Relaxed structures from a DFT study of a Ge vacancy near the interface of pseudomorphic Si0.75Ge0.25 on Si(001)

They can include metastable forms and reference structures, such as a clean host or a free molecule. Learned potentials proposed many of the starting structures, and made any amorphous part.

A periodic cell (Ge29Si210, charge +1, net moment 1 μB), relaxed in HSE06:
239
Lattice="12.174 0 0 0 12.174 0 0 0 32.9198" pbc="T T T"
Si 7.921 0.603 0.684
Si 11.569 1.861 0.692
Si 3.043 3.037 0.711
Si 6.685 4.297 0.689
Ge 10.347 5.481 0.714
Si 1.835 6.689 0.708
Si 5.474 7.933 0.703
Ge 9.125 9.14 0.711
Ge 0.636 10.311 0.688
Si 4.277 11.57 0.714
Ge 0.021 0.03 2.086
Si 3.666 1.22 2.08
Ge 7.318 2.451 2.079
Si 10.976 3.64 2.106
Si 2.413 4.856 2.061
Si 6.115 6.122 2.056
Si 9.757 7.318 2.121
Si 1.24 8.484 2.11
Si 4.864 9.744 2.086
Si 8.477 10.985 2.087
Ge 4.257 5.508 3.439
Si 7.918 6.726 3.443
Si 1.873 0.612 3.47
Si 5.479 1.803 3.459
Si 9.169 3.04 3.476
Si 0.61 4.285 3.461
Si 11.589 7.9 3.476
Si 3.051 9.142 3.467
Si 6.677 10.359 3.462
Ge 10.312 11.575 3.496
Si 6.091 0.008 4.837
Si 3.622 7.329 4.848
Si 7.3 8.532 4.805
Si 10.984 9.716 4.828
Si 2.478 10.977 4.829
Si 9.728 1.254 4.89
Ge 1.22 2.441 4.867
Ge 4.881 3.632 4.874
Ge 8.541 4.893 4.855
Si 0.015 6.088 4.859
Si 7.894 0.654 6.219
Si 1.831 6.695 6.228
Ge 5.488 7.892 6.224
Ge 9.154 9.089 6.215
Ge 0.63 10.363 6.227
Si 4.271 11.624 6.208
Si 11.54 1.835 6.268
Si 3.042 3.059 6.282
Si 6.717 4.269 6.268
Si 10.39 5.484 6.252
Si 0.019 0.038 7.63
Si 3.663 1.239 7.619
Si 7.297 2.438 7.616
Si 10.974 3.668 7.627
Si 2.445 4.886 7.615
Si 6.088 6.055 7.645
Si 9.731 7.258 7.639
Si 1.216 8.499 7.602
Ge 4.881 9.799 7.618
Ge 8.532 10.999 7.622
Si 1.833 0.654 8.992
Si 5.48 1.868 8.99
Si 9.141 3.06 8.988
Si 0.623 4.282 8.99
Si 4.257 5.454 9
Si 7.918 6.642 8.994
Ge 11.562 7.916 9.034
Ge 3 9.165 9.03
Si 6.727 10.352 9.022
Si 10.423 11.57 9.038
Si 9.635 1.185 10.296
Si 1.21 2.467 10.333
Ge 6.139 0.038 10.372
Si 4.835 3.645 10.388
Si 8.483 4.824 10.377
Si 0.03 6.057 10.403
Ge 3.652 7.28 10.423
Ge 7.324 8.492 10.395
Si 10.966 9.772 10.444
Si 2.372 11.032 10.388
Si 7.988 0.603 11.846
Si 2.984 3.077 11.761
Si 6.672 4.232 11.761
Ge 10.392 5.273 11.756
Si 1.78 6.746 11.807
Si 5.498 7.871 11.809
Si 9.169 9.079 11.795
Si 0.546 10.566 11.797
Ge 4.227 11.61 11.784
Ge 11.081 3.193 13.103
Si 9.739 7.201 13.139
Si 1.193 8.649 13.121
Si 12.041 0.298 13.163
Si 3.584 1.275 13.156
Si 7.317 2.44 13.15
Si 2.422 4.904 13.15
Si 6.093 6.048 13.162
Ge 4.873 9.721 13.188
Si 8.549 10.906 13.177
Si 1.784 0.626 14.511
Ge 5.46 1.827 14.539
Si 9.131 3.007 14.527
Si 0.64 4.183 14.487
Si 4.253 5.477 14.527
Si 7.915 6.67 14.524
Ge 11.55 7.939 14.502
Si 2.998 9.127 14.549
Si 10.341 11.586 14.531
Si 6.727 10.345 14.562
Si 4.87 3.686 15.927
Si 8.542 4.857 15.886
Ge -0.001 6.034 15.89
Si 3.645 7.299 15.893
Si 7.316 8.503 15.896
Si 10.945 9.77 15.915
Si 2.393 10.96 15.884
Si 6.071 12.144 15.929
Ge 9.676 1.196 15.968
Ge 1.252 2.431 15.967
Si 7.842 0.58 17.344
Si 11.55 1.822 17.325
Si 3.098 3.057 17.333
Si 6.714 4.26 17.263
Si 10.325 5.455 17.29
Si 1.854 6.673 17.28
Si 5.477 7.911 17.252
Si 9.122 9.133 17.27
Si 0.595 10.354 17.275
Si 4.226 11.558 17.259
Si 6.093 6.09 18.624
Si 9.739 7.305 18.632
Si 1.212 8.511 18.622
Si 4.854 9.73 18.622
Si 3.663 1.203 18.656
Si 7.284 2.442 18.66
Si 10.945 3.649 18.668
Si 2.446 4.872 18.67
Si 8.501 10.932 18.665
Si 12.166 12.165 18.66
Si 1.825 0.605 20.008
Si 5.473 1.822 20.026
Si 9.117 3.038 20.017
Si 0.607 4.261 20.014
Si 4.277 5.481 20.011
Si 7.91 6.7 19.996
Si 11.565 7.907 19.994
Si 3.036 9.121 19.992
Si 6.671 10.332 20.01
Si 10.336 11.554 20.012
Si 9.732 1.21 21.372
Si 1.215 2.432 21.369
Si 4.865 3.653 21.376
Si 8.514 4.873 21.365
Si 12.172 6.089 21.367
Si 3.654 7.306 21.365
Si 7.294 8.514 21.37
Si 10.954 9.729 21.365
Si 2.434 10.948 21.361
Si 6.087 12.165 21.373
Si 7.911 0.6 22.734
Si 11.561 1.823 22.726
Si 3.037 3.045 22.731
Si 6.694 4.261 22.731
Si 10.344 5.479 22.724
Si 1.826 6.696 22.725
Si 5.474 7.91 22.733
Si 9.126 9.125 22.725
Si 0.607 10.344 22.723
Si 4.257 11.561 22.727
Si 3.649 1.216 24.085
Si 7.304 2.432 24.087
Si 10.954 3.652 24.085
Si 2.43 4.871 24.089
Si 6.083 6.084 24.092
Si 9.736 7.302 24.088
Si 1.217 8.522 24.087
Si 4.869 9.739 24.09
Si 8.523 10.951 24.092
Si -0.001 12.171 24.086
Si 1.824 0.611 25.447
Si 5.476 1.824 25.445
Si 9.13 3.041 25.447
Si 0.605 4.263 25.448
Si 4.257 5.477 25.449
Si 7.912 6.693 25.449
Si 11.564 7.913 25.447
Si 3.043 9.132 25.447
Si 6.695 10.346 25.45
Si 10.349 11.564 25.45
Si 6.086 0 26.808
Si 9.741 1.218 26.811
Si 1.217 2.438 26.808
Si 4.869 3.65 26.806
Si 8.52 4.866 26.809
Si 12.172 6.088 26.81
Si 3.651 7.306 26.805
Si 7.307 8.52 26.808
Si 10.959 9.74 26.81
Si 2.436 10.961 26.807
Si 7.911 0.61 28.168
Si 11.568 1.831 28.171
Si 3.045 3.046 28.168
Si 6.692 4.258 28.169
Si 10.345 5.475 28.168
Si 1.827 6.7 28.166
Si 5.479 7.911 28.163
Si 9.132 9.134 28.169
Si 0.613 10.351 28.167
Si 4.26 11.569 28.17
Si 0.009 0.004 29.527
Si 3.655 1.224 29.533
Si 7.301 2.433 29.532
Si 10.959 3.656 29.537
Si 2.439 4.875 29.526
Si 6.08 6.085 29.526
Si 9.736 7.303 29.524
Si 1.224 8.527 29.528
Si 4.875 9.738 29.52
Si 8.524 10.962 29.53
Si 1.832 0.613 30.893
Si 5.478 1.832 30.901
Si 9.127 3.042 30.891
Si 0.619 4.268 30.89
Si 4.258 5.483 30.897
Si 7.905 6.699 30.88
Si 11.567 7.91 30.875
Si 3.058 9.128 30.887
Si 6.694 10.353 30.885
Si 10.356 11.577 30.883
Si 8.498 4.871 32.235
Si 0.024 6.102 32.245
Si 7.278 8.519 32.238
Si 10.958 9.739 32.217
Si 2.481 10.965 32.238
Si 6.091 0.001 32.256
Si 9.749 1.222 32.258
Si 1.225 2.442 32.254
Si 4.861 3.659 32.264
Si 3.654 7.308 32.265

A periodic cell (Ge29Si210), relaxed in HSE06:
239
Lattice="12.174 0 0 0 12.174 0 0 0 32.9198" pbc="T T T"
Si 7.914 0.6 0.688
Si 11.564 1.858 0.694
Si 3.039 3.035 0.713
Si 6.677 4.293 0.691
Ge 10.34 5.476 0.713
Si 1.832 6.686 0.707
Si 5.469 7.93 0.699
Ge 9.118 9.139 0.712
Ge 0.634 10.312 0.688
Si 4.272 11.566 0.717
Ge 0.014 0.027 2.089
Si 3.661 1.218 2.081
Ge 7.31 2.447 2.083
Si 10.97 3.637 2.108
Si 2.411 4.855 2.064
Si 6.103 6.12 2.054
Si 9.746 7.311 2.117
Si 1.238 8.482 2.105
Si 4.861 9.736 2.086
Si 8.466 10.981 2.092
Ge 4.253 5.504 3.448
Si 7.901 6.729 3.439
Si 1.869 0.607 3.469
Si 5.47 1.799 3.465
Si 9.161 3.04 3.478
Si 0.607 4.28 3.46
Si 11.582 7.897 3.46
Si 3.051 9.128 3.467
Si 6.665 10.354 3.471
Ge 10.302 11.572 3.498
Si 6.077 0.005 4.847
Ge 8.523 4.898 4.847
Si 0.013 6.093 4.846
Si 7.291 8.527 4.814
Si 10.969 9.7 4.817
Si 2.48 10.964 4.819
Si 9.716 1.253 4.893
Ge 1.215 2.436 4.867
Ge 4.882 3.63 4.884
Si 3.616 7.321 4.864
Si 7.879 0.65 6.222
Si 10.376 5.508 6.221
Si 1.82 6.677 6.24
Ge 5.48 7.889 6.245
Ge 9.141 9.097 6.222
Ge 0.63 10.332 6.193
Si 4.253 11.618 6.22
Si 11.534 1.831 6.264
Si 3.04 3.049 6.285
Si 6.718 4.26 6.282
Si 3.65 1.236 7.636
Si 7.31 2.437 7.633
Si 10.942 3.696 7.58
Si 2.423 4.86 7.63
Si 9.723 7.261 7.638
Si 1.209 8.489 7.604
Ge 4.883 9.805 7.64
Ge 8.552 11.011 7.629
Si 0.019 12.167 7.584
Si 6.08 6.042 7.664
Si 1.788 0.65 8.972
Si 5.478 1.859 8.996
Si 9.17 3.023 8.976
Si 0.575 4.252 8.976
Si 4.235 5.434 9.012
Si 7.919 6.63 9.005
Ge 11.554 7.92 9.042
Ge 2.989 9.169 9.037
Si 6.741 10.37 9.028
Si 10.427 11.613 9.015
Si 10.185 1.372 10.338
Si 0.81 2.328 10.318
Ge 6.271 0.086 10.399
Si 4.722 3.595 10.401
Si 8.466 4.782 10.365
Si 12.173 6.035 10.398
Ge 3.637 7.273 10.427
Ge 7.338 8.499 10.394
Si 10.982 9.811 10.427
Si 2.389 11.057 10.389
Si 2.765 3 11.721
Si 6.621 4.2 11.747
Si 8.243 0.693 11.756
Ge 10.375 5.226 11.775
Si 1.753 6.74 11.805
Si 5.5 7.87 11.8
Si 9.194 9.095 11.79
Si 0.551 10.615 11.809
Ge 4.289 11.638 11.757
Si 3.561 1.274 13.138
Si 7.37 2.425 13.116
Si 2.384 4.876 13.135
Si 6.089 6.036 13.147
Si 9.746 7.196 13.128
Si 1.188 8.667 13.112
Si 8.595 10.959 13.142
Si 12.048 0.356 13.225
Ge 11.103 3.174 13.202
Ge 4.885 9.733 13.173
Si 1.804 0.609 14.546
Ge 5.476 1.829 14.489
Si 0.639 4.204 14.54
Si 4.241 5.459 14.498
Si 7.915 6.672 14.511
Ge 11.552 7.944 14.502
Si 3.007 9.13 14.536
Si 6.755 10.373 14.523
Si 9.121 3.027 14.56
Si 10.359 11.583 14.557
Si 4.885 3.679 15.904
Si 8.54 4.877 15.902
Ge 0.006 6.058 15.916
Si 3.645 7.292 15.871
Si 7.325 8.52 15.869
Si 10.95 9.767 15.929
Si 2.408 10.946 15.901
Si 6.072 12.151 15.906
Ge 9.673 1.198 15.979
Ge 1.273 2.431 15.986
Si 5.483 7.915 17.227
Si 7.834 0.582 17.341
Si 11.556 1.825 17.329
Si 3.122 3.058 17.334
Si 6.71 4.268 17.262
Si 10.327 5.468 17.303
Si 1.867 6.686 17.288
Si 9.122 9.132 17.27
Si 0.604 10.347 17.286
Si 4.241 11.555 17.259
Si 6.093 6.1 18.617
Si 9.737 7.311 18.642
Si 1.223 8.514 18.636
Si 4.864 9.726 18.617
Si 3.676 1.202 18.657
Si 7.283 2.446 18.657
Si 10.95 3.654 18.669
Si 2.459 4.875 18.668
Si 8.498 10.933 18.662
Si 12.171 12.165 18.662
Si 1.832 0.607 20.006
Si 5.479 1.824 20.031
Si 9.119 3.04 20.015
Si 0.616 4.265 20.01
Si 4.283 5.491 20.012
Si 7.908 6.702 19.998
Si 11.569 7.91 19.999
Si 3.047 9.127 19.997
Si 6.675 10.329 20.011
Si 10.336 11.555 20.009
Si 9.733 1.211 21.369
Si 1.22 2.434 21.366
Si 4.869 3.657 21.376
Si 8.514 4.873 21.364
Si 0.002 6.089 21.367
Si 3.658 7.31 21.37
Si 7.296 8.514 21.374
Si 10.956 9.733 21.366
Si 2.441 10.953 21.363
Si 6.091 12.164 21.374
Si 7.915 0.599 22.734
Si 11.564 1.825 22.723
Si 3.04 3.049 22.73
Si 6.696 4.261 22.733
Si 10.345 5.478 22.723
Si 1.828 6.699 22.726
Si 5.476 7.912 22.739
Si 9.129 9.126 22.727
Si 0.61 10.347 22.722
Si 4.261 11.564 22.73
Si 0 0 24.085
Si 3.651 1.22 24.086
Si 7.305 2.431 24.088
Si 10.954 3.652 24.084
Si 2.431 4.873 24.09
Si 6.085 6.084 24.095
Si 9.738 7.301 24.088
Si 1.217 8.524 24.087
Si 4.87 9.741 24.093
Si 8.525 10.951 24.093
Si 1.824 0.612 25.446
Si 5.477 1.825 25.447
Si 9.13 3.041 25.447
Si 0.605 4.264 25.447
Si 11.564 7.914 25.448
Si 3.042 9.134 25.449
Si 4.258 5.477 25.45
Si 7.914 6.693 25.451
Si 6.697 10.347 25.452
Si 10.351 11.565 25.45
Si 6.085 0 26.809
Si 9.74 1.218 26.812
Si 1.216 2.439 26.808
Si 4.868 3.65 26.807
Si 8.519 4.864 26.81
Si 12.171 6.088 26.81
Si 3.65 7.306 26.806
Si 7.307 8.52 26.809
Si 10.958 9.74 26.81
Si 2.434 10.962 26.807
Si 7.91 0.609 28.169
Si 11.567 1.831 28.172
Si 3.044 3.046 28.168
Si 6.691 4.257 28.17
Si 10.344 5.474 28.169
Si 1.826 6.7 28.168
Si 5.478 7.91 28.163
Si 9.131 9.133 28.171
Si 0.611 10.351 28.168
Si 4.258 11.569 28.17
Si 0.006 0.004 29.528
Si 3.652 1.224 29.533
Si 7.298 2.431 29.533
Si 10.955 3.654 29.539
Si 2.436 4.874 29.527
Si 6.078 6.084 29.526
Si 9.734 7.301 29.525
Si 1.221 8.527 29.528
Si 4.872 9.737 29.52
Si 8.522 10.961 29.531
Si 1.829 0.613 30.894
Si 5.474 1.829 30.902
Si 9.123 3.039 30.892
Si 0.615 4.267 30.892
Si 4.255 5.481 30.896
Si 7.902 6.697 30.88
Si 11.563 7.909 30.877
Si 3.054 9.128 30.886
Si 6.691 10.352 30.885
Si 10.353 11.576 30.885
Si 8.491 4.867 32.236
Si 0.019 6.1 32.246
Si 7.275 8.517 32.237
Si 10.954 9.737 32.219
Si 2.478 10.964 32.238
Si 9.743 1.219 32.261
Si 1.22 2.441 32.256
Si 4.856 3.657 32.264
Si 3.649 7.307 32.262
Si 6.087 12.172 32.258

A periodic cell (Ge29Si210, charge -1, net moment 1 μB), relaxed in HSE06:
239
Lattice="12.174 0 0 0 12.174 0 0 0 32.9198" pbc="T T T"
Si 7.915 0.6 0.692
Si 11.566 1.856 0.698
Si 3.042 3.034 0.717
Si 6.68 4.292 0.697
Ge 10.342 5.473 0.716
Si 1.835 6.684 0.712
Si 5.471 7.929 0.705
Ge 9.12 9.138 0.717
Ge 0.634 10.312 0.692
Si 4.274 11.566 0.722
Ge 0.015 0.027 2.095
Si 3.666 1.217 2.088
Ge 7.311 2.446 2.09
Si 10.973 3.635 2.113
Si 2.415 4.853 2.071
Si 6.105 6.119 2.062
Si 9.748 7.309 2.121
Si 1.239 8.482 2.109
Si 4.864 9.736 2.094
Si 8.467 10.981 2.098
Si 7.905 6.729 3.446
Si 1.872 0.608 3.475
Si 5.473 1.798 3.478
Si 9.165 3.036 3.485
Si 0.61 4.277 3.466
Ge 4.258 5.499 3.46
Si 11.584 7.895 3.465
Si 3.051 9.127 3.472
Si 6.669 10.356 3.481
Ge 10.304 11.572 3.506
Si 7.3 8.529 4.822
Si 10.971 9.699 4.823
Si 2.483 10.966 4.823
Si 6.086 0.006 4.863
Si 9.719 1.252 4.904
Ge 1.217 2.434 4.878
Ge 4.885 3.625 4.904
Ge 8.524 4.894 4.853
Si 0.014 6.091 4.851
Si 3.614 7.319 4.869
Si 7.888 0.653 6.245
Si 10.378 5.504 6.225
Si 1.82 6.67 6.248
Ge 5.483 7.888 6.243
Ge 9.147 9.105 6.236
Ge 0.633 10.333 6.196
Si 4.256 11.618 6.227
Si 11.537 1.829 6.277
Si 3.038 3.045 6.305
Si 6.728 4.254 6.298
Si 10.941 3.696 7.592
Si 9.723 7.258 7.638
Si 1.212 8.489 7.602
Ge 4.895 9.803 7.641
Si 0.026 12.164 7.595
Si 3.652 1.228 7.655
Si 7.329 2.441 7.665
Si 2.408 4.854 7.651
Si 6.074 6.043 7.663
Ge 8.577 11.02 7.659
Si 1.79 0.638 8.99
Si 5.483 1.858 9.01
Si 9.192 3.031 9.017
Si 0.56 4.235 9.005
Si 4.234 5.425 9.015
Si 7.909 6.638 9.001
Ge 11.556 7.916 9.035
Ge 3.003 9.156 9.03
Si 6.747 10.381 9.035
Si 10.451 11.64 9.055
Si 0.765 2.29 10.344
Ge 6.294 0.095 10.417
Si 10.266 1.413 10.405
Si 4.706 3.586 10.413
Si 8.46 4.814 10.373
Si 12.149 6.039 10.404
Ge 3.637 7.261 10.428
Ge 7.337 8.507 10.396
Si 10.995 9.799 10.426
Si 2.403 11.026 10.39
Si 2.743 2.965 11.73
Si 6.611 4.209 11.746
Si 8.269 0.732 11.773
Ge 10.327 5.339 11.804
Si 1.762 6.679 11.801
Si 5.498 7.869 11.799
Si 9.182 9.146 11.79
Si 0.604 10.477 11.818
Ge 4.301 11.627 11.756
Si 12.111 0.185 13.134
Si 3.558 1.249 13.14
Si 7.375 2.454 13.127
Ge 11.036 3.253 13.052
Si 2.365 4.834 13.143
Si 9.715 7.273 13.128
Si 1.215 8.576 13.112
Si 8.595 10.994 13.145
Si 6.079 6.04 13.15
Ge 4.888 9.727 13.176
Si 1.789 0.564 14.52
Ge 5.474 1.831 14.479
Si 9.144 3.095 14.532
Si 0.556 4.206 14.491
Si 4.226 5.45 14.493
Si 7.902 6.691 14.514
Ge 11.548 7.944 14.508
Si 3.012 9.112 14.539
Si 6.757 10.382 14.521
Si 10.395 11.575 14.53
Ge 9.695 1.224 15.915
Ge 1.236 2.423 15.92
Si 4.875 3.676 15.899
Si 8.52 4.889 15.905
Ge 0.004 6.048 15.907
Si 3.645 7.282 15.876
Si 7.318 8.53 15.874
Si 10.947 9.772 15.925
Si 2.416 10.938 15.898
Si 6.073 12.157 15.901
Si 5.479 7.916 17.231
Si 7.861 0.594 17.301
Si 11.552 1.825 17.308
Si 3.084 3.05 17.293
Si 6.697 4.276 17.262
Si 10.32 5.473 17.297
Si 1.854 6.689 17.285
Si 9.124 9.129 17.269
Si 0.604 10.348 17.28
Si 4.245 11.55 17.256
Si 3.663 1.207 18.634
Si 7.287 2.444 18.637
Si 2.449 4.868 18.649
Si 6.084 6.1 18.622
Si 9.733 7.31 18.642
Si 1.221 8.518 18.634
Si 4.863 9.728 18.619
Si 8.501 10.944 18.643
Si 12.168 12.17 18.649
Si 10.945 3.652 18.654
Si 1.828 0.61 19.996
Si 5.475 1.825 20.006
Si 9.117 3.039 20.004
Si 0.609 4.264 19.999
Si 4.269 5.487 20.003
Si 7.905 6.7 19.998
Si 11.566 7.912 19.996
Si 3.043 9.13 19.995
Si 6.681 10.334 20
Si 10.336 11.558 19.999
Si 9.731 1.212 21.361
Si 1.216 2.436 21.358
Si 4.867 3.655 21.363
Si 8.512 4.87 21.359
Si -0.001 6.088 21.361
Si 3.651 7.309 21.364
Si 7.296 8.518 21.368
Si 10.953 9.736 21.361
Si 2.437 10.958 21.358
Si 6.085 12.169 21.36
Si 7.91 0.601 22.724
Si 11.561 1.825 22.717
Si 3.039 3.048 22.722
Si 6.692 4.259 22.726
Si 10.344 5.477 22.718
Si 1.824 6.699 22.723
Si 5.474 7.912 22.73
Si 9.127 9.127 22.724
Si 0.607 10.349 22.718
Si 4.259 11.566 22.723
Si 12.172 0.001 24.082
Si 3.649 1.22 24.082
Si 7.302 2.431 24.083
Si 10.953 3.651 24.081
Si 2.431 4.872 24.084
Si 6.084 6.085 24.088
Si 9.737 7.301 24.084
Si 1.214 8.525 24.084
Si 4.868 9.741 24.086
Si 8.521 10.953 24.088
Si 1.823 0.613 25.443
Si 5.476 1.825 25.444
Si 9.129 3.04 25.444
Si 0.605 4.263 25.444
Si 4.257 5.478 25.446
Si 7.913 6.692 25.447
Si 11.563 7.914 25.446
Si 3.041 9.134 25.445
Si 6.694 10.346 25.448
Si 10.348 11.566 25.447
Si 6.084 0 26.807
Si 9.739 1.218 26.811
Si 1.216 2.439 26.807
Si 4.868 3.651 26.805
Si 8.519 4.864 26.808
Si 12.171 6.088 26.808
Si 3.65 7.306 26.803
Si 7.306 8.52 26.807
Si 10.956 9.74 26.808
Si 2.433 10.962 26.805
Si 7.909 0.608 28.168
Si 11.566 1.831 28.172
Si 3.044 3.046 28.168
Si 6.691 4.256 28.169
Si 10.345 5.473 28.168
Si 1.826 6.7 28.167
Si 5.478 7.91 28.162
Si 9.13 9.132 28.17
Si 0.61 10.351 28.167
Si 4.258 11.569 28.17
Si 0.006 0.004 29.529
Si 3.653 1.224 29.534
Si 7.298 2.431 29.533
Si 10.956 3.654 29.54
Si 2.437 4.874 29.528
Si 6.079 6.084 29.526
Si 9.735 7.3 29.525
Si 1.221 8.527 29.529
Si 4.872 9.736 29.52
Si 8.521 10.96 29.532
Si 1.83 0.613 30.896
Si 5.475 1.829 30.904
Si 9.123 3.038 30.894
Si 0.617 4.266 30.893
Si 4.257 5.481 30.899
Si 7.903 6.696 30.883
Si 11.565 7.909 30.879
Si 3.055 9.128 30.888
Si 6.691 10.351 30.887
Si 10.352 11.575 30.886
Si 8.493 4.865 32.239
Si 0.022 6.099 32.249
Si 7.276 8.516 32.24
Si 10.954 9.737 32.222
Si 2.479 10.964 32.242
Si 9.744 1.218 32.264
Si 1.223 2.441 32.26
Si 4.858 3.657 32.268
Si 3.651 7.307 32.266
Si 6.087 12.171 32.261

A periodic cell (Ge29Si210, charge -2), relaxed in HSE06:
239
Lattice="12.174 0 0 0 12.174 0 0 0 32.9198" pbc="T T T"
Si 7.93 0.608 0.701
Si 11.581 1.861 0.708
Si 3.061 3.039 0.734
Si 6.7 4.304 0.715
Ge 10.359 5.479 0.733
Si 1.851 6.688 0.732
Si 5.487 7.939 0.724
Ge 9.135 9.144 0.73
Ge 0.645 10.318 0.704
Si 4.29 11.576 0.735
Ge 0.035 0.035 2.111
Si 3.691 1.226 2.111
Ge 7.336 2.454 2.106
Si 10.995 3.639 2.129
Si 2.442 4.858 2.094
Si 6.135 6.134 2.087
Si 9.77 7.319 2.14
Si 1.253 8.491 2.126
Si 4.887 9.754 2.113
Si 8.493 10.993 2.11
Si 1.892 0.621 3.494
Si 5.507 1.803 3.503
Si 9.191 3.039 3.506
Si 0.634 4.281 3.487
Ge 4.293 5.499 3.486
Si 7.937 6.746 3.481
Si 11.601 7.905 3.493
Si 3.067 9.148 3.483
Si 6.701 10.374 3.5
Ge 10.326 11.585 3.528
Si 2.502 10.984 4.848
Si 6.143 0.022 4.898
Si 9.752 1.262 4.937
Ge 1.239 2.441 4.909
Ge 4.935 3.627 4.942
Ge 8.554 4.896 4.876
Si 0.03 6.092 4.873
Si 3.642 7.339 4.867
Si 7.347 8.563 4.855
Si 10.997 9.717 4.853
Si 1.85 6.69 6.243
Ge 5.512 7.907 6.24
Ge 0.647 10.374 6.235
Si 4.297 11.631 6.229
Si 7.941 0.675 6.308
Si 11.562 1.842 6.322
Si 3.073 3.052 6.322
Si 10.403 5.484 6.261
Ge 9.185 9.164 6.3
Si 6.789 4.236 6.351
Si 2.441 4.881 7.645
Si 6.1 6.058 7.649
Si 9.739 7.261 7.635
Si 1.234 8.505 7.6
Ge 4.937 9.819 7.644
Si 0.043 0.02 7.671
Si 3.719 1.234 7.663
Si 10.95 3.684 7.665
Si 7.462 2.459 7.769
Ge 8.678 11.098 7.781
Si 1.863 0.659 8.995
Si 5.552 1.866 9.016
Si 0.619 4.243 9.001
Si 4.27 5.436 9.002
Si 7.916 6.654 8.992
Ge 11.572 7.91 9.017
Ge 3.034 9.163 9.021
Si 6.78 10.408 9.051
Si 9.337 2.937 9.226
Si 10.538 11.779 9.269
Si 0.902 2.33 10.349
Si 8.468 4.826 10.341
Si 4.771 3.605 10.397
Si 12.166 6.045 10.385
Ge 3.652 7.261 10.415
Ge 7.338 8.515 10.393
Si 11.002 9.773 10.412
Si 2.413 11.015 10.386
Ge 6.317 0.104 10.451
Si 10.642 1.458 11.015
Si 2.834 2.978 11.687
Si 6.64 4.221 11.74
Ge 4.304 11.616 11.748
Si 8.278 0.735 11.821
Ge 10.28 5.476 11.759
Si 1.779 6.651 11.781
Si 5.498 7.869 11.793
Si 9.164 9.185 11.787
Si 0.626 10.355 11.795
Si 11.954 0.073 12.909
Ge 10.839 3.38 12.9
Si 3.523 1.233 13.112
Si 7.298 2.43 13.13
Si 2.368 4.804 13.107
Si 6.06 6.034 13.141
Si 9.674 7.335 13.128
Si 1.224 8.508 13.111
Ge 4.86 9.712 13.172
Si 8.515 10.986 13.165
Si 1.65 0.556 14.359
Si 0.496 4.143 14.362
Ge 5.408 1.819 14.48
Si 9.07 3.091 14.503
Si 4.201 5.443 14.482
Si 7.873 6.691 14.509
Ge 11.528 7.932 14.496
Si 2.99 9.093 14.533
Si 6.708 10.35 14.536
Si 10.359 11.527 14.488
Ge 1.168 2.386 15.833
Ge 12.135 5.987 15.831
Si 2.339 10.96 15.809
Ge 9.679 1.208 15.858
Si 4.83 3.666 15.891
Si 8.482 4.88 15.89
Si 3.619 7.266 15.872
Si 7.278 8.51 15.885
Si 10.92 9.757 15.912
Si 6.032 12.148 15.89
Si 3.015 3.031 17.239
Si 6.659 4.264 17.248
Si 1.804 6.652 17.238
Si 5.443 7.896 17.236
Si 4.176 11.55 17.204
Si 7.842 0.587 17.264
Si 11.515 1.811 17.271
Si 10.294 5.454 17.268
Si 9.097 9.116 17.257
Si 0.577 10.342 17.251
Si 3.616 1.201 18.597
Si 7.264 2.43 18.613
Si 10.918 3.636 18.63
Si 2.405 4.846 18.618
Si 6.054 6.082 18.618
Si 9.713 7.293 18.621
Si 1.189 8.496 18.593
Si 4.813 9.73 18.585
Si 8.476 10.94 18.619
Si 12.14 12.162 18.623
Si 1.796 0.601 19.977
Si 5.44 1.813 19.972
Si 9.091 3.029 19.985
Si 0.577 4.251 19.983
Si 4.231 5.465 19.981
Si 7.883 6.687 19.982
Si 11.543 7.903 19.975
Si 3.008 9.111 19.968
Si 6.644 10.333 19.967
Si 10.311 11.55 19.979
Si 9.71 1.204 21.346
Si 1.193 2.426 21.345
Si 4.843 3.64 21.343
Si 8.494 4.861 21.346
Si 12.152 6.081 21.345
Si 3.626 7.294 21.343
Si 7.271 8.515 21.34
Si 10.932 9.729 21.342
Si 2.41 10.944 21.335
Si 6.058 12.163 21.337
Si 7.886 0.595 22.707
Si 11.541 1.818 22.708
Si 3.019 3.037 22.709
Si 6.671 4.25 22.709
Si 10.326 5.471 22.707
Si 1.804 6.691 22.711
Si 5.454 7.903 22.709
Si 9.104 9.123 22.704
Si 0.586 10.342 22.706
Si 4.236 11.555 22.704
Si 3.635 1.211 24.07
Si 7.288 2.425 24.072
Si 10.941 3.648 24.073
Si 2.419 4.866 24.074
Si 6.07 6.079 24.073
Si 9.722 7.299 24.071
Si 1.201 8.52 24.074
Si 4.854 9.734 24.071
Si 8.506 10.95 24.074
Si 12.158 12.17 24.073
Si 1.812 0.608 25.438
Si 5.463 1.819 25.435
Si 9.117 3.037 25.437
Si 0.595 4.259 25.439
Si 4.247 5.474 25.438
Si 7.901 6.688 25.437
Si 11.55 7.911 25.437
Si 3.03 9.13 25.437
Si 6.681 10.341 25.438
Si 10.334 11.562 25.439
Si 9.734 1.217 26.806
Si 1.212 2.437 26.805
Si 4.863 3.649 26.8
Si 8.514 4.864 26.803
Si 12.166 6.088 26.804
Si 3.646 7.305 26.799
Si 7.301 8.518 26.801
Si 10.951 9.739 26.804
Si 2.43 10.959 26.802
Si 6.079 12.171 26.802
Si 7.905 0.608 28.166
Si 11.564 1.83 28.171
Si 3.043 3.047 28.168
Si 6.689 4.257 28.168
Si 10.342 5.473 28.168
Si 1.824 6.7 28.166
Si 5.475 7.91 28.162
Si 9.127 9.131 28.169
Si 0.608 10.35 28.166
Si 4.256 11.568 28.17
Si 0.011 0.005 29.532
Si 3.658 1.227 29.538
Si 7.303 2.433 29.535
Si 10.962 3.656 29.542
Si 2.442 4.877 29.532
Si 6.083 6.086 29.53
Si 9.739 7.302 29.529
Si 1.226 8.528 29.533
Si 4.876 9.738 29.524
Si 8.524 10.962 29.533
Si 1.837 0.615 30.902
Si 5.482 1.835 30.912
Si 9.13 3.042 30.899
Si 0.625 4.268 30.901
Si 4.263 5.486 30.908
Si 7.909 6.699 30.89
Si 11.572 7.909 30.886
Si 3.061 9.131 30.897
Si 6.697 10.354 30.893
Si 10.358 11.577 30.89
Si 8.508 4.872 32.249
Si 10.966 9.741 32.229
Si 6.1 0.004 32.269
Si 9.758 1.224 32.27
Si 1.239 2.445 32.27
Si 4.875 3.666 32.282
Si 0.037 6.103 32.262
Si 3.664 7.313 32.281
Si 7.288 8.522 32.251
Si 2.491 10.969 32.253
